Relaxed structures from a DFT study of an adlayer of CH3 on Al/Rh-terminated RhAl(110)

They can include metastable forms and reference structures, such as a clean host or a free molecule. Learned potentials proposed many of the starting structures, and made any amorphous part.

A slab (Al32C10H30Rh32), relaxed in rev-vdW-DF2 with the first 32 atoms held:
104
Lattice="10.3569 0 0 -3.4523 9.7646 0 0 0 22.5" pbc="T T F"
Rh 0.863 1.221 6
Al 3.452 1.221 6
Rh 6.042 1.221 6
Al 8.631 1.221 6
Al 0 3.662 6
Rh 2.589 3.662 6
Al 5.178 3.662 6
Rh 7.768 3.662 6
Rh -0.863 6.103 6
Al 1.726 6.103 6
Rh 4.315 6.103 6
Al 6.905 6.103 6
Al -1.726 8.544 6
Rh 0.863 8.544 6
Al 3.452 8.544 6
Rh 6.042 8.544 6
Al 0 0 8.114
Rh 2.589 0 8.114
Al 5.178 0 8.114
Rh 7.768 0 8.114
Rh -0.863 2.441 8.114
Al 1.726 2.441 8.114
Rh 4.315 2.441 8.114
Al 6.905 2.441 8.114
Al -1.726 4.882 8.114
Rh 0.863 4.882 8.114
Al 3.452 4.882 8.114
Rh 6.042 4.882 8.114
Rh -2.589 7.324 8.114
Al 0 7.324 8.114
Rh 2.589 7.324 8.114
Al 5.179 7.324 8.114
Rh 0.872 1.209 10.148
Rh -0.871 6.114 10.148
Rh 6.025 1.234 10.234
Al 8.636 1.206 10.248
Al 0.001 3.662 10.217
Rh 2.602 3.66 10.22
Rh 7.756 3.663 10.22
Al 1.721 6.116 10.249
Rh 4.332 6.09 10.234
Al -1.726 8.544 10.228
Rh 6.051 8.521 10.193
Rh 0.855 8.566 10.193
Al 3.462 1.234 10.275
Al 5.179 3.662 10.319
Al 6.896 6.089 10.275
Al 3.453 8.544 10.283
Rh 2.533 0.001 12.32
Rh -0.809 2.441 12.281
Al 1.683 2.422 12.293
Al 6.955 2.442 12.347
Al -1.683 4.901 12.292
Rh 0.809 4.882 12.283
Al 3.404 4.881 12.347
Rh -2.532 7.323 12.319
Al 0.003 7.333 12.327
Al 6.903 9.754 12.326
Al 5.211 0.011 12.381
Rh 7.822 0.005 12.353
Rh 2.536 7.318 12.353
Al 5.147 7.312 12.381
Rh 4.274 2.435 12.468
Rh 6.085 4.888 12.468
C 4.957 1.199 14.248
C 3.447 3.545 14.238
C 6.919 3.779 14.237
C 5.407 6.125 14.249
H 7.328 2.749 14.338
H 3.038 4.574 14.339
H 5.173 0.112 14.385
C 2.126 0.189 14.43
C -0.272 2.184 14.366
C 0.284 5.128 14.372
C -2.112 7.13 14.426
H 5.191 7.213 14.385
C 7.908 0.057 14.515
C 2.453 7.264 14.515
H -0.256 1.154 14.726
H 5.818 1.681 14.718
H 0.652 2.667 14.703
H 2.639 2.942 14.677
H 7.729 4.381 14.673
H -0.638 4.642 14.709
H 4.548 5.643 14.721
H 0.267 6.158 14.734
H 2.181 1.213 14.807
H 8.19 6.105 14.803
H -1.163 7.545 14.774
H -2.275 9.536 14.779
H 8.036 1.073 14.897
H 4.08 1.345 14.871
H 9.262 2.703 14.873
H 4.303 3.506 14.919
H 6.066 3.819 14.92
H 1.109 4.61 14.876
H 6.286 5.98 14.87
H 2.327 6.248 14.897
H 3.367 7.674 14.943
H 7.441 7.716 14.89
H 1.605 7.852 14.905
H 5.304 9.233 14.904
H -0.521 9.367 14.892
H 3.542 9.413 14.943

A slab (Al32C10H30Rh32), relaxed in rev-vdW-DF2 with the first 32 atoms held:
104
Lattice="10.3569 0 0 -3.4523 9.7646 0 0 0 22.5" pbc="T T F"
Rh 0.863 1.221 6
Al 3.452 1.221 6
Rh 6.042 1.221 6
Al 8.631 1.221 6
Al 0 3.662 6
Rh 2.589 3.662 6
Al 5.178 3.662 6
Rh 7.768 3.662 6
Rh -0.863 6.103 6
Al 1.726 6.103 6
Rh 4.315 6.103 6
Al 6.905 6.103 6
Al -1.726 8.544 6
Rh 0.863 8.544 6
Al 3.452 8.544 6
Rh 6.042 8.544 6
Al 0 0 8.114
Rh 2.589 0 8.114
Al 5.178 0 8.114
Rh 7.768 0 8.114
Rh -0.863 2.441 8.114
Al 1.726 2.441 8.114
Rh 4.315 2.441 8.114
Al 6.905 2.441 8.114
Al -1.726 4.882 8.114
Rh 0.863 4.882 8.114
Al 3.452 4.882 8.114
Rh 6.042 4.882 8.114
Rh -2.589 7.324 8.114
Al 0 7.324 8.114
Rh 2.589 7.324 8.114
Al 5.179 7.324 8.114
Rh 0.871 1.21 10.148
Rh -0.873 6.115 10.148
Rh 6.024 1.235 10.234
Al 8.636 1.208 10.249
Al -0.001 3.663 10.217
Rh 2.601 3.661 10.22
Rh 7.755 3.665 10.22
Al 1.72 6.118 10.248
Rh 4.332 6.091 10.234
Al -1.727 8.545 10.228
Rh 6.049 8.522 10.193
Rh 0.854 8.568 10.193
Al 3.46 1.235 10.275
Al 5.178 3.663 10.319
Al 6.895 6.09 10.276
Al 3.452 8.545 10.283
Rh 2.532 0.001 12.319
Rh -0.809 2.443 12.283
Al 1.683 2.423 12.292
Al 6.953 2.444 12.347
Al -1.684 4.902 12.294
Rh 0.809 4.883 12.28
Al 3.402 4.883 12.346
Rh -2.533 7.323 12.321
Al 0.002 7.335 12.326
Al 6.902 9.755 12.326
Al 5.209 0.013 12.381
Rh 7.821 0.007 12.353
Rh 2.534 7.32 12.352
Al 5.146 7.314 12.381
Rh 4.271 2.437 12.468
Rh 6.082 4.889 12.469
C 4.949 1.202 14.249
C 3.436 3.548 14.236
C 6.909 3.782 14.239
C 5.395 6.126 14.248
H 7.318 2.753 14.34
H 3.026 4.578 14.337
H 5.166 0.114 14.385
C 2.109 0.199 14.425
C -0.287 2.202 14.374
C 0.264 5.148 14.363
C -2.136 7.143 14.433
H 5.182 7.215 14.385
C 7.904 0.061 14.516
C 2.445 7.269 14.514
H -0.269 1.173 14.737
H 5.808 1.684 14.72
H 0.635 2.688 14.71
H 2.626 2.946 14.672
H 7.716 4.386 14.678
H -0.66 4.666 14.7
H 4.533 5.646 14.716
H 0.248 6.178 14.722
H 2.165 1.224 14.801
H 8.165 6.119 14.811
H -1.189 7.561 14.783
H -2.293 9.55 14.772
H 8.028 1.077 14.897
H 4.07 1.346 14.87
H 9.245 2.721 14.877
H 4.289 3.509 14.92
H 6.053 3.82 14.919
H 1.087 4.629 14.871
H 6.271 5.978 14.873
H 2.315 6.253 14.896
H 3.359 7.677 14.943
H 7.414 7.728 14.892
H 1.597 7.859 14.902
H 5.301 9.239 14.905
H -0.54 9.378 14.891
H 3.538 9.415 14.944

A slab (Al32C10H30Rh32), relaxed in rev-vdW-DF2 with the first 32 atoms held:
104
Lattice="10.3569 0 0 -3.4523 9.7646 0 0 0 22.5" pbc="T T F"
Rh 0.863 1.221 6
Al 3.452 1.221 6
Rh 6.042 1.221 6
Al 8.631 1.221 6
Al 0 3.662 6
Rh 2.589 3.662 6
Al 5.178 3.662 6
Rh 7.768 3.662 6
Rh -0.863 6.103 6
Al 1.726 6.103 6
Rh 4.315 6.103 6
Al 6.905 6.103 6
Al -1.726 8.544 6
Rh 0.863 8.544 6
Al 3.452 8.544 6
Rh 6.042 8.544 6
Al 0 0 8.114
Rh 2.589 0 8.114
Al 5.178 0 8.114
Rh 7.768 0 8.114
Rh -0.863 2.441 8.114
Al 1.726 2.441 8.114
Rh 4.315 2.441 8.114
Al 6.905 2.441 8.114
Al -1.726 4.882 8.114
Rh 0.863 4.882 8.114
Al 3.452 4.882 8.114
Rh 6.042 4.882 8.114
Rh -2.589 7.324 8.114
Al 0 7.324 8.114
Rh 2.589 7.324 8.114
Al 5.179 7.324 8.114
Rh 0.864 1.22 10.231
Rh 6.016 1.232 10.22
Rh 7.792 3.642 10.226
Rh 2.591 3.655 10.232
Rh -0.91 6.125 10.191
Al 1.719 6.112 10.226
Rh 4.335 6.098 10.151
Rh 0.892 8.516 10.186
Al 3.466 8.546 10.236
Rh 6.037 8.556 10.164
Al 3.457 1.21 10.273
Al 8.649 1.234 10.281
Al 5.168 3.648 10.266
Al 0 3.673 10.283
Al 6.895 6.103 10.25
Al -1.725 8.537 10.256
Al 0.009 0.001 12.347
Al 1.738 2.445 12.326
Al 6.867 2.424 12.313
Al 3.481 4.935 12.273
Rh 5.993 4.865 12.33
Al 8.588 4.876 12.347
Rh 0.892 4.987 12.273
Rh 2.636 7.334 12.294
Al 5.18 7.326 12.326
Rh 7.714 7.321 12.336
Rh -0.819 9.695 12.325
Al 1.738 9.744 12.334
Rh 4.349 9.756 12.318
Al -0.025 7.308 12.414
Rh 4.248 2.436 12.457
Rh -0.808 2.469 12.479
C 0.124 1.455 14.239
C 5.384 1.636 14.173
C 2.996 3.136 14.23
H 2.016 3.65 14.234
C 0.315 6.02 14.241
H 0.576 0.443 14.294
C 8.849 3.579 14.259
H 8.333 4.56 14.339
H 5.513 0.554 14.356
H 6.394 2.021 14.407
C 3.177 6.949 14.372
C 7.263 7.534 14.449
C -0.421 9.341 14.443
C 5.879 4.802 14.483
C 4.424 9.712 14.471
H 0.629 7.018 14.583
H 0.908 2.086 14.673
H 3.689 3.849 14.697
H 1.015 5.341 14.745
H -0.684 5.857 14.653
H 2.987 5.922 14.709
H 4.186 7.219 14.705
H 8.136 2.912 14.766
H 6.257 7.234 14.764
H -2.921 8.539 14.846
H -1.007 8.514 14.847
H 0.619 9.174 14.76
H 5.294 9.157 14.846
H 2.693 0.5 14.932
H 7.928 0.962 14.875
H 9.651 1.445 14.944
H 2.921 2.268 14.896
H -0.609 3.674 14.874
H 5.761 3.784 14.856
H 6.775 5.228 14.939
H 5.034 5.393 14.857
H 2.482 7.608 14.91
H 3.531 9.236 14.88
H 4.752 1.98 14.996
H -2.39 6.858 14.958

A slab (Al32C11H33Rh32), relaxed in rev-vdW-DF2 with the first 32 atoms held:
108
Lattice="10.3569 0 0 -3.4523 9.7646 0 0 0 22.5" pbc="T T F"
Rh 0.863 1.221 6
Al 3.452 1.221 6
Rh 6.042 1.221 6
Al 8.631 1.221 6
Al 0 3.662 6
Rh 2.589 3.662 6
Al 5.178 3.662 6
Rh 7.768 3.662 6
Rh -0.863 6.103 6
Al 1.726 6.103 6
Rh 4.315 6.103 6
Al 6.905 6.103 6
Al -1.726 8.544 6
Rh 0.863 8.544 6
Al 3.452 8.544 6
Rh 6.042 8.544 6
Al 0 0 8.114
Rh 2.589 0 8.114
Al 5.178 0 8.114
Rh 7.768 0 8.114
Rh -0.863 2.441 8.114
Al 1.726 2.441 8.114
Rh 4.315 2.441 8.114
Al 6.905 2.441 8.114
Al -1.726 4.882 8.114
Rh 0.863 4.882 8.114
Al 3.452 4.882 8.114
Rh 6.042 4.882 8.114
Rh -2.589 7.324 8.114
Al 0 7.324 8.114
Rh 2.589 7.324 8.114
Al 5.179 7.324 8.114
Rh 6.049 8.539 10.134
Rh 0.859 1.238 10.207
Rh 7.787 3.637 10.208
Rh -0.893 6.124 10.151
Rh 4.297 6.101 10.207
Al 6.897 6.093 10.219
Rh 0.893 8.535 10.209
Al -1.72 8.554 10.219
Al 3.469 1.228 10.309
Rh 6.035 1.225 10.259
Al 8.646 1.221 10.257
Al 5.177 3.643 10.309
Al -0.002 3.663 10.25
Rh 2.606 3.65 10.264
Al 1.725 6.105 10.251
Al 3.457 8.53 10.258
Al 1.726 2.398 12.349
Al 6.946 2.457 12.35
Al -1.719 4.921 12.283
Rh 0.825 4.91 12.269
Al 3.492 4.896 12.35
Rh 6.09 4.919 12.333
Al -0.034 7.303 12.285
Al 5.228 7.323 12.275
Rh 7.764 7.327 12.271
Al -3.435 9.719 12.275
Rh -0.881 9.707 12.333
Rh 4.401 9.705 12.298
Rh -0.838 2.445 12.427
Rh 2.595 7.3 12.428
Al 1.725 9.721 12.35
Rh 4.327 2.434 12.584
H 6.302 1.035 14.246
C 0.433 2.21 14.205
C 8.281 2.763 14.202
H 7.228 3.067 14.248
C -0.06 5.541 14.199
C 3.249 6.186 14.205
C 1.882 8.361 14.203
H 1.241 9.25 14.249
C 5.411 1.667 14.332
H 1.488 1.907 14.275
H 3.888 5.293 14.273
C 3.327 3.146 14.431
H 2.43 3.781 14.415
C 7.36 7.613 14.363
C 4.85 9.39 14.399
C 6.202 4.98 14.488
H -1.061 5.194 14.507
H -0.086 6.602 14.501
C -0.905 9.587 14.489
H 9.271 0.007 14.743
H -0.058 1.389 14.74
H 8.759 3.59 14.735
H 3.86 6.924 14.737
H 6.408 7.218 14.702
H 1.264 7.632 14.735
H 4.82 8.351 14.744
H -2.945 8.643 14.701
H 8.383 1.869 14.816
H 0.332 3.119 14.803
H 2.361 5.979 14.807
H 2.758 8.565 14.817
H 1.602 0.164 14.915
H 3.316 0.459 14.931
H 4.696 1.12 14.947
H 5.689 2.522 14.947
H 5.864 4.043 14.932
H 0.659 5.046 14.869
H 7.212 5.177 14.86
H 5.564 5.756 14.916
H -2.201 7.052 14.87
H -0.75 8.571 14.864
H 7.536 0.165 14.971
H 3.081 2.248 15.003
H 4.094 3.677 15.001

A slab (Al32C11H33Rh32), relaxed in rev-vdW-DF2 with the first 32 atoms held:
108
Lattice="10.3569 0 0 -3.4523 9.7646 0 0 0 22.5" pbc="T T F"
Rh 0.863 1.221 6
Al 3.452 1.221 6
Rh 6.042 1.221 6
Al 8.631 1.221 6
Al 0 3.662 6
Rh 2.589 3.662 6
Al 5.178 3.662 6
Rh 7.768 3.662 6
Rh -0.863 6.103 6
Al 1.726 6.103 6
Rh 4.315 6.103 6
Al 6.905 6.103 6
Al -1.726 8.544 6
Rh 0.863 8.544 6
Al 3.452 8.544 6
Rh 6.042 8.544 6
Al 0 0 8.114
Rh 2.589 0 8.114
Al 5.178 0 8.114
Rh 7.768 0 8.114
Rh -0.863 2.441 8.114
Al 1.726 2.441 8.114
Rh 4.315 2.441 8.114
Al 6.905 2.441 8.114
Al -1.726 4.882 8.114
Rh 0.863 4.882 8.114
Al 3.452 4.882 8.114
Rh 6.042 4.882 8.114
Rh -2.589 7.324 8.114
Al 0 7.324 8.114
Rh 2.589 7.324 8.114
Al 5.179 7.324 8.114
Rh 0.878 1.207 10.2
Al 3.452 1.222 10.249
Rh 6.067 1.21 10.218
Rh 2.572 3.688 10.205
Rh 7.762 3.659 10.18
Rh -0.851 6.079 10.202
Rh 4.331 6.095 10.19
Al -1.724 8.55 10.244
Rh 0.852 8.561 10.199
Rh 6.011 8.553 10.211
Al 8.623 1.213 10.271
Al 0 3.669 10.251
Al 5.183 3.663 10.265
Al 1.727 6.096 10.255
Al 6.902 6.099 10.268
Al 3.46 8.543 10.275
Al 0.026 0.013 12.296
Al 1.725 2.446 12.276
Rh 4.29 2.423 12.316
Rh -0.864 2.466 12.307
Al 3.467 4.881 12.349
Al 8.613 4.883 12.337
Al 0 7.325 12.263
Rh 2.581 7.294 12.32
Rh -2.563 7.365 12.303
Al 1.703 9.754 12.304
Rh 2.597 0.009 12.408
Al 6.898 2.438 12.362
Rh 0.854 4.885 12.43
Rh 6.047 4.872 12.375
Al 5.196 7.312 12.374
Rh 4.317 9.751 12.465
C 1.37 0.61 14.124
C 0.382 9.231 14.134
H 0.274 0.511 14.221
C 7.008 1.067 14.226
C 2.08 4.408 14.177
C -0.416 5.406 14.153
H -1.52 5.46 14.234
C 5.057 8.655 14.238
H 1.481 9.153 14.186
H 6.708 2.133 14.335
H 3.175 4.562 14.293
H 5.432 7.61 14.355
H 1.503 1.646 14.462
C 4.158 2.402 14.472
C -0.863 2.547 14.467
H 1.941 3.385 14.54
C 6.298 4.677 14.519
H -0.122 6.392 14.533
C 2.56 7.214 14.485
C -2.522 7.488 14.458
H 0.091 8.25 14.537
H 6.163 0.519 14.653
H 5.854 9.26 14.68
H 3.203 2.012 14.826
H 0.073 2.964 14.842
H 3.574 0.211 14.883
H 7.834 0.976 14.923
H 9.405 1.553 14.913
H 4.929 1.772 14.918
H 8.666 3.152 14.862
H 4.278 3.393 14.908
H 6.015 3.696 14.897
H -0.131 4.677 14.906
H 7.312 4.861 14.887
H 1.674 5.07 14.937
H 3.382 6.597 14.878
H 7.374 6.606 14.898
H 1.62 6.809 14.862
H -1.506 7.571 14.853
H 2.66 8.2 14.946
H 7.299 8.342 14.858
H 4.211 8.706 14.911
H -1.69 9.73 14.91
H 5.632 5.414 14.999

A slab (Al32C11H33Rh32), relaxed in rev-vdW-DF2 with the first 32 atoms held:
108
Lattice="10.3569 0 0 -3.4523 9.7646 0 0 0 22.5" pbc="T T F"
Rh 0.863 1.221 6
Al 3.452 1.221 6
Rh 6.042 1.221 6
Al 8.631 1.221 6
Al 0 3.662 6
Rh 2.589 3.662 6
Al 5.178 3.662 6
Rh 7.768 3.662 6
Rh -0.863 6.103 6
Al 1.726 6.103 6
Rh 4.315 6.103 6
Al 6.905 6.103 6
Al -1.726 8.544 6
Rh 0.863 8.544 6
Al 3.452 8.544 6
Rh 6.042 8.544 6
Al 0 0 8.114
Rh 2.589 0 8.114
Al 5.178 0 8.114
Rh 7.768 0 8.114
Rh -0.863 2.441 8.114
Al 1.726 2.441 8.114
Rh 4.315 2.441 8.114
Al 6.905 2.441 8.114
Al -1.726 4.882 8.114
Rh 0.863 4.882 8.114
Al 3.452 4.882 8.114
Rh 6.042 4.882 8.114
Rh -2.589 7.324 8.114
Al 0 7.324 8.114
Rh 2.589 7.324 8.114
Al 5.179 7.324 8.114
Rh 0.882 1.195 10.211
Rh 6.041 1.214 10.18
Al 0.005 3.666 10.244
Rh 2.572 3.671 10.2
Rh 7.741 3.665 10.202
Rh -0.844 6.098 10.199
Al 1.728 6.103 10.249
Rh 4.346 6.096 10.205
Rh 0.845 8.564 10.218
Rh 6.029 8.556 10.19
Al 3.448 1.211 10.271
Al 8.628 1.217 10.268
Al 5.185 3.664 10.251
Al 6.898 6.102 10.255
Al 3.452 8.549 10.265
Al -1.73 8.551 10.275
Rh 4.339 2.448 12.307
Al 6.911 2.425 12.336
Rh -0.832 2.481 12.303
Al 1.73 2.47 12.296
Al -1.725 4.883 12.263
Al 3.457 4.883 12.276
Al -0.002 7.298 12.304
Rh 2.581 7.294 12.316
Al 5.172 7.337 12.349
Rh 7.742 7.306 12.32
Rh 7.757 0.002 12.374
Al 10.341 0.013 12.374
Rh 0.869 4.894 12.408
Rh 6.047 4.875 12.429
Al 1.725 9.757 12.362
Rh -0.877 9.762 12.464
C 1.846 3.939 14.124
C -0.054 5.878 14.134
C 1.296 0.332 14.237
H 7.382 2.829 14.234
H 2.117 2.873 14.222
C 6.961 3.851 14.153
C 5.191 5.872 14.177
H -0.499 6.886 14.185
C 0.395 9.402 14.226
H 4.969 6.954 14.293
H 1.5 9.476 14.335
H 0.186 0.338 14.354
C 7.489 0.175 14.519
C 4.415 2.474 14.467
C -0.729 2.561 14.458
H 2.78 4.41 14.461
H 7.792 4.458 14.533
H -0.877 5.273 14.539
H 4.273 5.399 14.542
C 2.607 7.164 14.472
C 7.675 7.26 14.485
H 1.601 1.284 14.679
H 0.161 8.422 14.652
H 4.496 3.497 14.842
H 2.559 6.134 14.827
H 3.486 0.385 14.923
H 7.328 1.194 14.887
H 8.955 1.827 14.898
H 5.262 1.896 14.862
H 3.508 2.059 14.912
H 0.257 2.345 14.856
H -0.994 3.544 14.854
H 6.179 3.875 14.905
H 1.109 4.096 14.91
H 5.951 5.711 14.936
H 0.737 5.887 14.882
H 7.608 6.239 14.862
H 3.501 7.609 14.907
H -1.786 7.685 14.946
H 1.757 7.681 14.918
H 6.819 7.828 14.878
H -1.828 9.315 14.911
H 3.203 9.349 14.897
H 4.952 9.554 14.999

A slab (Al32C11H33Rh32), relaxed in rev-vdW-DF2 with the first 32 atoms held:
108
Lattice="10.3569 0 0 -3.4523 9.7646 0 0 0 22.5" pbc="T T F"
Rh 0.863 1.221 6
Al 3.452 1.221 6
Rh 6.042 1.221 6
Al 8.631 1.221 6
Al 0 3.662 6
Rh 2.589 3.662 6
Al 5.178 3.662 6
Rh 7.768 3.662 6
Rh -0.863 6.103 6
Al 1.726 6.103 6
Rh 4.315 6.103 6
Al 6.905 6.103 6
Al -1.726 8.544 6
Rh 0.863 8.544 6
Al 3.452 8.544 6
Rh 6.042 8.544 6
Al 0 0 8.114
Rh 2.589 0 8.114
Al 5.178 0 8.114
Rh 7.768 0 8.114
Rh -0.863 2.441 8.114
Al 1.726 2.441 8.114
Rh 4.315 2.441 8.114
Al 6.905 2.441 8.114
Al -1.726 4.882 8.114
Rh 0.863 4.882 8.114
Al 3.452 4.882 8.114
Rh 6.042 4.882 8.114
Rh -2.589 7.324 8.114
Al 0 7.324 8.114
Rh 2.589 7.324 8.114
Al 5.179 7.324 8.114
Rh 4.304 6.116 10.138
Rh 0.84 1.238 10.235
Rh 6.056 1.191 10.197
Rh 2.568 3.667 10.207
Al 5.171 3.664 10.218
Rh 7.776 3.663 10.21
Rh -0.828 6.089 10.201
Al 6.91 6.114 10.236
Rh 0.866 8.535 10.192
Al 3.453 8.544 10.244
Rh 6.034 8.568 10.226
Al 3.451 1.215 10.268
Al 8.627 1.226 10.294
Al -0.007 3.655 10.298
Al 1.721 6.089 10.251
Al -1.723 8.541 10.279
Al 1.772 2.446 12.34
Al 6.858 2.448 12.257
Rh 4.352 2.486 12.313
Al 3.496 4.901 12.293
Rh 5.996 4.906 12.272
Al 8.608 4.889 12.308
Al -0.001 7.319 12.347
Rh 2.623 7.273 12.308
Al 5.18 7.292 12.283
Rh 7.776 7.26 12.337
Al 1.696 9.76 12.339
Al 0.019 0.03 12.358
Rh 0.889 4.879 12.427
Rh 4.252 9.707 12.409
Rh -0.847 9.759 12.365
Rh 9.419 2.461 12.485
C 5.392 8.836 14.04
C 6.436 0.297 14.176
C 8.437 3.476 14.212
C 1.694 3.807 14.189
H 7.886 4.435 14.214
C 0.157 5.992 14.184
H 6.477 8.91 14.158
H 5.333 0.398 14.266
C -0.227 1.499 14.318
H 2.087 2.774 14.316
C 5.404 5.263 14.332
H -0.04 7.084 14.303
H 5.244 7.765 14.259
H 0.463 0.646 14.393
C 4.558 2.51 14.468
C 7.824 7.025 14.504
C 2.773 7.111 14.46
C -0.829 9.751 14.531
H 6.795 1.222 14.641
H 2.509 4.411 14.605
H 4.381 5.022 14.633
H -0.732 5.522 14.6
H 7.698 2.79 14.654
H 5.612 6.254 14.734
H 5.572 2.737 14.807
H 2.706 6.093 14.845
H 3.206 9.236 14.841
H 2.554 0.998 14.942
H 9.218 1.246 14.86
H 4.264 1.56 14.909
H 0.288 2.266 14.89
H 3.918 3.272 14.908
H -1.113 3.582 14.945
H 0.848 3.882 14.874
H 6.054 4.565 14.871
H 0.976 5.841 14.877
H 7.744 5.993 14.858
H -1.626 7.439 14.939
H 3.692 7.513 14.883
H 1.934 7.682 14.879
H -1.666 9.178 14.933
H 0.093 9.295 14.931
H 4.975 9.335 14.918
H 6.997 7.548 14.994

A slab (Al32C12H36Rh32), relaxed in rev-vdW-DF2 with the first 32 atoms held:
112
Lattice="10.3569 0 0 -3.4523 9.7646 0 0 0 22.5" pbc="T T F"
Rh 0.863 1.221 6
Al 3.452 1.221 6
Rh 6.042 1.221 6
Al 8.631 1.221 6
Al 0 3.662 6
Rh 2.589 3.662 6
Al 5.178 3.662 6
Rh 7.768 3.662 6
Rh -0.863 6.103 6
Al 1.726 6.103 6
Rh 4.315 6.103 6
Al 6.905 6.103 6
Al -1.726 8.544 6
Rh 0.863 8.544 6
Al 3.452 8.544 6
Rh 6.042 8.544 6
Al 0 0 8.114
Rh 2.589 0 8.114
Al 5.178 0 8.114
Rh 7.768 0 8.114
Rh -0.863 2.441 8.114
Al 1.726 2.441 8.114
Rh 4.315 2.441 8.114
Al 6.905 2.441 8.114
Al -1.726 4.882 8.114
Rh 0.863 4.882 8.114
Al 3.452 4.882 8.114
Rh 6.042 4.882 8.114
Rh -2.589 7.324 8.114
Al 0 7.324 8.114
Rh 2.589 7.324 8.114
Al 5.179 7.324 8.114
Rh 0.879 1.2 10.224
Rh 6.058 1.2 10.224
Al -0.004 3.658 10.239
Rh 2.561 3.669 10.185
Al 5.174 3.658 10.239
Rh 7.739 3.669 10.185
Rh -0.835 6.096 10.185
Al 1.73 6.107 10.239
Rh 4.343 6.096 10.185
Al 6.908 6.107 10.239
Rh 0.846 8.565 10.224
Rh 6.025 8.565 10.224
Al 3.449 1.216 10.28
Al 8.627 1.216 10.28
Al -1.723 8.549 10.28
Al 3.455 8.549 10.28
Al -1.726 4.883 12.246
Al 3.452 4.883 12.246
Rh -0.868 2.489 12.321
Al 1.73 2.473 12.295
Rh 4.311 2.489 12.321
Al 6.909 2.473 12.295
Al -0.005 7.292 12.295
Rh 2.593 7.276 12.321
Al 5.173 7.292 12.294
Rh 7.772 7.277 12.321
Al 0 0 12.351
Al 5.178 0 12.351
Rh 0.863 4.883 12.386
Rh 6.041 4.883 12.386
Rh 2.589 0 12.488
Rh 7.767 0 12.488
C 1.675 3.874 14.126
C 6.853 3.875 14.126
C 0.051 5.892 14.126
C 5.23 5.893 14.126
H 0.438 0.926 14.194
H 5.617 0.926 14.193
H 2.033 2.837 14.209
H 7.212 2.837 14.209
H -0.307 6.93 14.209
H 4.871 6.93 14.208
H 1.288 8.842 14.196
H 6.466 8.842 14.195
C 1.434 0.482 14.253
C 6.612 0.482 14.252
C 0.292 9.286 14.253
C 5.47 9.285 14.253
C -0.916 2.634 14.492
C 4.263 2.634 14.492
H 2.524 4.441 14.519
H 7.703 4.441 14.519
H -0.798 5.326 14.519
H 4.38 5.326 14.519
C 2.641 7.133 14.492
C 7.82 7.133 14.492
H 2.007 1.22 14.824
H 7.186 1.22 14.823
H -1.012 3.661 14.849
H 4.167 3.662 14.849
H 2.738 6.106 14.85
H 7.916 6.106 14.849
H -0.281 8.547 14.825
H 4.897 8.547 14.824
H 3.812 0.405 14.885
H 8.99 0.405 14.884
H 3.42 2.091 14.927
H 8.599 2.09 14.928
H 0.877 3.931 14.859
H 6.055 3.932 14.859
H 0.849 5.835 14.858
H 6.028 5.836 14.858
H -1.694 7.677 14.927
H 3.483 7.677 14.927
H -2.087 9.362 14.885
H 3.091 9.362 14.884
H -0.024 2.242 14.99
H 5.154 2.242 14.99
H 1.75 7.525 14.989
H 6.929 7.525 14.99

A slab (Al32C12H36Rh32), relaxed in rev-vdW-DF2 with the first 32 atoms held:
112
Lattice="10.3569 0 0 -3.4523 9.7646 0 0 0 22.5" pbc="T T F"
Rh 0.863 1.221 6
Al 3.452 1.221 6
Rh 6.042 1.221 6
Al 8.631 1.221 6
Al 0 3.662 6
Rh 2.589 3.662 6
Al 5.178 3.662 6
Rh 7.768 3.662 6
Rh -0.863 6.103 6
Al 1.726 6.103 6
Rh 4.315 6.103 6
Al 6.905 6.103 6
Al -1.726 8.544 6
Rh 0.863 8.544 6
Al 3.452 8.544 6
Rh 6.042 8.544 6
Al 0 0 8.114
Rh 2.589 0 8.114
Al 5.178 0 8.114
Rh 7.768 0 8.114
Rh -0.863 2.441 8.114
Al 1.726 2.441 8.114
Rh 4.315 2.441 8.114
Al 6.905 2.441 8.114
Al -1.726 4.882 8.114
Rh 0.863 4.882 8.114
Al 3.452 4.882 8.114
Rh 6.042 4.882 8.114
Rh -2.589 7.324 8.114
Al 0 7.324 8.114
Rh 2.589 7.324 8.114
Al 5.179 7.324 8.114
Rh 0.84 1.237 10.2
Rh 6.067 1.204 10.2
Rh 2.577 3.671 10.203
Al 5.179 3.662 10.249
Rh 7.783 3.653 10.204
Rh -0.837 6.087 10.2
Rh 4.292 6.119 10.2
Al -1.726 8.544 10.249
Rh 0.878 8.536 10.204
Rh 6.029 8.553 10.203
Al 3.453 1.221 10.251
Al 8.633 1.222 10.266
Al 0.002 3.663 10.264
Al 1.728 6.104 10.266
Al 6.905 6.103 10.251
Al 3.454 8.545 10.264
Al 0.043 0.019 12.3
Rh 2.58 0.001 12.33
Rh 4.323 2.437 12.331
Al 6.863 2.425 12.298
Al 1.77 2.45 12.296
Al 3.496 4.901 12.3
Rh 6.033 4.883 12.33
Al 8.588 4.875 12.297
Rh -2.582 7.319 12.331
Al -0.042 7.308 12.298
Al 5.222 7.332 12.296
Al 1.683 9.758 12.297
Rh 9.487 2.457 12.406
Rh 0.88 4.876 12.404
Rh 2.582 7.339 12.406
Rh 4.332 9.758 12.404
C 7.054 1.07 14.141
C -0.133 1.397 14.146
C 1.643 3.789 14.149
C 0.15 5.952 14.141
C 3.32 6.279 14.146
C 5.095 8.672 14.149
H 0.29 0.379 14.19
H 6.649 2.096 14.19
H 2.071 2.769 14.199
C 8.744 3.554 14.153
H 8.299 4.568 14.202
H 3.742 5.261 14.19
H -0.256 6.978 14.19
H 5.523 7.651 14.199
C 1.84 8.436 14.153
H 1.394 9.45 14.202
C 2.451 0.099 14.493
C 4.454 2.322 14.493
C 5.903 4.981 14.493
C -2.45 7.204 14.493
H 6.267 0.533 14.655
H 0.647 1.944 14.662
H 7.981 2.978 14.668
H 2.423 4.353 14.651
H -0.637 5.415 14.655
H 4.099 6.827 14.662
H 1.077 7.86 14.668
H 5.875 9.236 14.652
H 7.903 1.08 14.819
H 9.377 1.375 14.826
H -0.753 3.587 14.819
H 0.793 3.775 14.829
H 0.999 5.962 14.819
H 2.473 6.257 14.826
H 2.699 8.47 14.819
H 4.245 8.658 14.829
H 2.478 1.123 14.868
H 4.426 1.298 14.866
H 5.352 2.785 14.894
H 5.005 4.516 14.892
H 5.93 6.005 14.868
H 7.878 6.18 14.866
H -1.552 7.667 14.894
H -1.9 9.398 14.892
H 3.624 2.849 14.975
H 6.734 4.452 14.972
H 7.076 7.731 14.975
H -0.171 9.334 14.972
